Relaxed structures: R-3m NaInSe2(10-14) on Fd-3m Ge(100)

1 cell of NaInSe2(10-14) on 2 of Ge(100), with [1-210] along [011]; the film is strained by +0.5% and −3.5% in the plane and +1.1% along its normal. The learned potential PET-MAD placed the film on the substrate, for up to three pairs of terminations. DFT then relaxed up to 6 Å on each side of the interface, with the rest of the substrate held and the rest of the film rigid, and the same atoms of each slab alone.

The interface (32 Ge, 4 H, 8 In, 8 Na and 16 Se atoms), relaxed in r2SCAN+rVV10:
68
Lattice="4.0008 0 0 0 8.0016 0 0 0 60.48" pbc="T T F"
H 1.194 2.016 7.866
H 2.812 2.007 7.871
H 1.194 6.016 7.866
H 2.812 6.008 7.871
Ge 0.005 2.009 8.811
Ge 0.005 6.01 8.811
Ge 0.003 0.008 10.188
Ge 0.003 4.009 10.188
Ge 2.004 0.005 11.597
Ge 2.004 4.005 11.597
Ge 2.001 2.005 13.018
Ge 2.001 6.005 13.018
Ge 0 2 14.435
Ge 0 6.001 14.435
Ge 0 0 15.849
Ge 0 4.001 15.849
Ge 2 0 17.264
Ge 2 4.001 17.264
Ge 2 2 18.678
Ge 2 6.001 18.678
Ge 0 2 20.093
Ge 0 6.001 20.093
Ge 0 0 21.507
Ge 0 4.001 21.507
Ge 2 0 22.922
Ge 2 4.001 22.922
Ge 2 2 24.336
Ge 2 6.001 24.336
Ge 0.007 5.997 25.743
Ge 3.997 1.961 25.773
Ge 0.161 4.001 27.145
Ge 3.782 7.944 27.211
Ge 2.209 3.895 28.578
Ge 1.724 7.995 28.698
Ge 2.954 1.878 29.853
Ge 1.366 5.795 29.918
Se 2.188 2.797 32.146
In 0.177 4.643 32.064
Na 0.392 0.662 32.176
Se 2.451 6.676 32.254
Se 0.276 4.589 34.891
Na 2.277 2.452 35.084
In 2.265 6.441 35.066
Se 0.269 0.33 35.169
Se 2.274 6.417 37.844
In 0.274 0.284 37.945
Na 0.274 4.287 37.947
Se 2.276 2.154 38.05
Se 0.274 0.26 40.743
In 2.275 2.129 40.844
Na 2.275 6.132 40.846
Se 0.275 3.999 40.949
Se 2.274 2.105 43.642
In 0.274 3.974 43.743
Na 0.274 7.976 43.745
Se 2.276 5.844 43.848
Se 0.274 3.95 46.54
Na 2.275 1.82 46.644
In 2.275 5.818 46.641
Se 0.275 7.689 46.747
Se 2.275 5.805 49.436
Se 2.276 1.578 49.5
Na 0.275 3.703 49.617
In 0.275 7.664 49.55
In 2.277 1.706 52.158
Se 0.274 7.777 52.317
Na 2.278 5.588 52.456
Se 0.278 3.421 52.678

The strained slab of R-3m NaInSe2(10-14) alone (8 In, 8 Na and 16 Se atoms), relaxed in r2SCAN+rVV10:
32
Lattice="4.0008 0 0 0 8.0016 0 0 0 34.56" pbc="T T F"
Se 2.275 2.686 6.892
Na 0.275 0.515 7.102
Se 2.276 6.321 7.249
In 0.275 4.396 7.413
Na 2.275 2.377 9.944
In 2.276 6.42 10.029
Se 0.275 0.281 10.127
Se 0.275 4.496 10.072
Se 2.276 6.393 12.838
In 0.276 0.26 12.94
Na 0.276 4.263 12.942
Se 2.278 2.13 13.045
Se 0.276 0.236 15.737
In 2.276 2.104 15.838
Na 2.277 6.107 15.841
Se 0.277 3.975 15.944
Se 2.276 2.081 18.636
In 0.276 3.949 18.737
Na 0.276 7.952 18.74
Se 2.278 5.82 18.843
Se 0.276 3.925 21.535
Na 2.277 1.795 21.638
In 2.276 5.794 21.636
Se 0.277 7.665 21.742
Se 2.277 5.781 24.43
Se 2.278 1.554 24.495
In 0.277 7.639 24.545
Na 0.277 3.678 24.612
In 2.279 1.682 27.152
Se 0.276 7.753 27.311
Na 2.28 5.564 27.45
Se 0.28 3.397 27.673
